Relaxed structures: Ca6RuO8

One point defect at a time was put into Ca6RuO8: O vacancy (5-fold site); Ru-on-Ca antisite; H interstitial. The perfect cell has 30 atoms. Its lattice was held, and the atoms relaxed.

Ca6RuO8 (I4/mmm), spin-polarized, relaxed in PBEsol:
{"group": "I4/mmm", "cell": {"a": 6.625, "c": 9.369}, "sites": [["Ca", "4c", 0, 0.5, 0], ["Ca", "8f", 0.25, 0.25, 0.25], ["O", "4d", 0, 0.5, 0.25], ["O", "4e", 0, 0, 0.2186], ["O", "8h", 0.2185, 0.2185, 0], ["Ru", "2a", 0, 0, 0]]}

A neutral O vacancy (5-fold site) in Ca6RuO8 (I4/mmm), 30-atom cell, spin-polarized, relaxed in PBEsol:
{"group": "Amm2", "cell": {"a": 9.369, "b": 9.369, "c": 9.369}, "sites": [["Ca", "4c", 0.2384, 0, 0.2476], ["Ca", "4c", 0.2526, 0, 0.7524], ["Ca", "4d", 0, 0.2456, 0.748], ["Ca", "4e", 0.5, 0.2335, 0.752], ["Ca", "8f", 0.2526, 0.2487, 0.998], ["O", "2a", 0, 0, 0.2254], ["O", "2a", 0, 0, 0.777], ["O", "2b", 0.5, 0, 0.7667], ["O", "4c", 0.2194, 0, 0.0003], ["O", "4c", 0.2883, 0, 0.4944], ["O", "4d", 0, 0.2171, 0.999], ["O", "4e", 0.5, 0.2178, 0.4974], ["O", "8f", 0.2505, 0.2488, 0.2473], ["Ru", "2a", 0, 0, 0.0001], ["Ru", "2b", 0.5, 0, 0.4858]]}

A neutral O vacancy (5-fold site) in Ca6RuO8 (I4/mmm), 30-atom cell, spin-polarized, relaxed in r2SCAN:
{"group": "Amm2", "cell": {"a": 9.425, "b": 9.425, "c": 9.425}, "sites": [["Ca", "4c", 0.24, 0, 0.2477], ["Ca", "4c", 0.2542, 0, 0.7522], ["Ca", "4d", 0, 0.2457, 0.7483], ["Ca", "4e", 0.5, 0.2338, 0.7525], ["Ca", "8f", 0.2561, 0.2477, 0.9983], ["O", "2a", 0, 0, 0.2241], ["O", "2a", 0, 0, 0.7787], ["O", "2b", 0.5, 0, 0.7637], ["O", "4c", 0.2207, 0, 0.0004], ["O", "4c", 0.2888, 0, 0.4942], ["O", "4d", 0, 0.2115, 0.9994], ["O", "4e", 0.5, 0.2225, 0.4977], ["O", "8f", 0.2493, 0.2489, 0.2476], ["Ru", "2a", 0, 0, 0.0002], ["Ru", "2b", 0.5, 0, 0.4838]]}

A neutral Ru-on-Ca antisite in Ca6RuO8 (I4/mmm), 30-atom cell, spin-polarized, relaxed in PBEsol:
{"group": "C2/m", "cell": {"a": 9.369, "b": 9.369, "c": 9.369, "beta": 90.0}, "sites": [["Ca", "2a", 0, 0, 0], ["Ca", "2b", 0, 0.5, 0], ["Ca", "2c", 0, 0, 0.5], ["Ca", "4e", 0.25, 0.25, 0], ["Ca", "4f", 0.25, 0.25, 0.5], ["Ca", "8j", 0.0025, 0.2549, 0.2536], ["O", "4g", 0, 0.2531, 0], ["O", "4h", 0, 0.2574, 0.5], ["O", "4i", 0.0295, 0, 0.2537], ["O", "4i", 0.0298, 0.5, 0.7296], ["O", "4i", 0.2314, 0.5, 0.5289], ["O", "4i", 0.249, 0.5, 0.9697], ["O", "8j", 0.2482, 0.2837, 0.7485], ["Ru", "2d", 0, 0.5, 0.5], ["Ru", "4i", 0.2477, 0.5, 0.7468]]}

A neutral Ru-on-Ca antisite in Ca6RuO8 (I4/mmm), 30-atom cell, spin-polarized, relaxed in r2SCAN:
{"group": "C2/m", "cell": {"a": 9.425, "b": 9.425, "c": 9.425, "beta": 90.0}, "sites": [["Ca", "2a", 0, 0, 0], ["Ca", "2b", 0, 0.5, 0], ["Ca", "2c", 0, 0, 0.5], ["Ca", "4e", 0.25, 0.25, 0], ["Ca", "4f", 0.25, 0.25, 0.5], ["Ca", "8j", 0.0027, 0.2554, 0.2541], ["O", "4g", 0, 0.2527, 0], ["O", "4h", 0, 0.2546, 0.5], ["O", "4i", 0.0293, 0, 0.2529], ["O", "4i", 0.0294, 0.5, 0.7346], ["O", "4i", 0.2358, 0.5, 0.529], ["O", "4i", 0.2491, 0.5, 0.9708], ["O", "8j", 0.2483, 0.2872, 0.7489], ["Ru", "2d", 0, 0.5, 0.5], ["Ru", "4i", 0.2481, 0.5, 0.7473]]}

A neutral H interstitial in Ca6RuO8 (I4/mmm), 30-atom cell, spin-polarized, relaxed in PBEsol:
{"group": "Amm2", "cell": {"a": 9.369, "b": 9.369, "c": 9.369}, "sites": [["Ca", "4c", 0.2416, 0, 0.7436], ["Ca", "4c", 0.2472, 0, 0.2454], ["Ca", "4d", 0, 0.2484, 0.2448], ["Ca", "4e", 0.5, 0.243, 0.2439], ["Ca", "8f", 0.2507, 0.2497, 0.9943], ["H", "2b", 0.5, 0, 0.8694], ["O", "2a", 0, 0, 0.2159], ["O", "2a", 0, 0, 0.773], ["O", "2b", 0.5, 0, 0.2738], ["O", "2b", 0.5, 0, 0.7646], ["O", "4c", 0.2212, 0, 0.9944], ["O", "4c", 0.281, 0, 0.4956], ["O", "4d", 0, 0.2174, 0.9947], ["O", "4e", 0.5, 0.2223, 0.4945], ["O", "8f", 0.2499, 0.25, 0.7442], ["Ru", "2a", 0, 0, 0.9951], ["Ru", "2b", 0.5, 0, 0.4909]]}

A neutral H interstitial in Ca6RuO8 (I4/mmm), 30-atom cell, spin-polarized, relaxed in r2SCAN:
{"group": "Amm2", "cell": {"a": 9.425, "b": 9.425, "c": 9.425}, "sites": [["Ca", "4c", 0.2423, 0, 0.743], ["Ca", "4c", 0.2484, 0, 0.2457], ["Ca", "4d", 0, 0.2482, 0.2447], ["Ca", "4e", 0.5, 0.2421, 0.2442], ["Ca", "8f", 0.253, 0.2495, 0.9943], ["H", "2b", 0.5, 0, 0.8694], ["O", "2a", 0, 0, 0.216], ["O", "2a", 0, 0, 0.7721], ["O", "2b", 0.5, 0, 0.2717], ["O", "2b", 0.5, 0, 0.7665], ["O", "4c", 0.2222, 0, 0.9943], ["O", "4c", 0.2785, 0, 0.4953], ["O", "4d", 0, 0.2112, 0.9945], ["O", "4e", 0.5, 0.2225, 0.4951], ["O", "8f", 0.2493, 0.2498, 0.7442], ["Ru", "2a", 0, 0, 0.9947], ["Ru", "2b", 0.5, 0, 0.492]]}
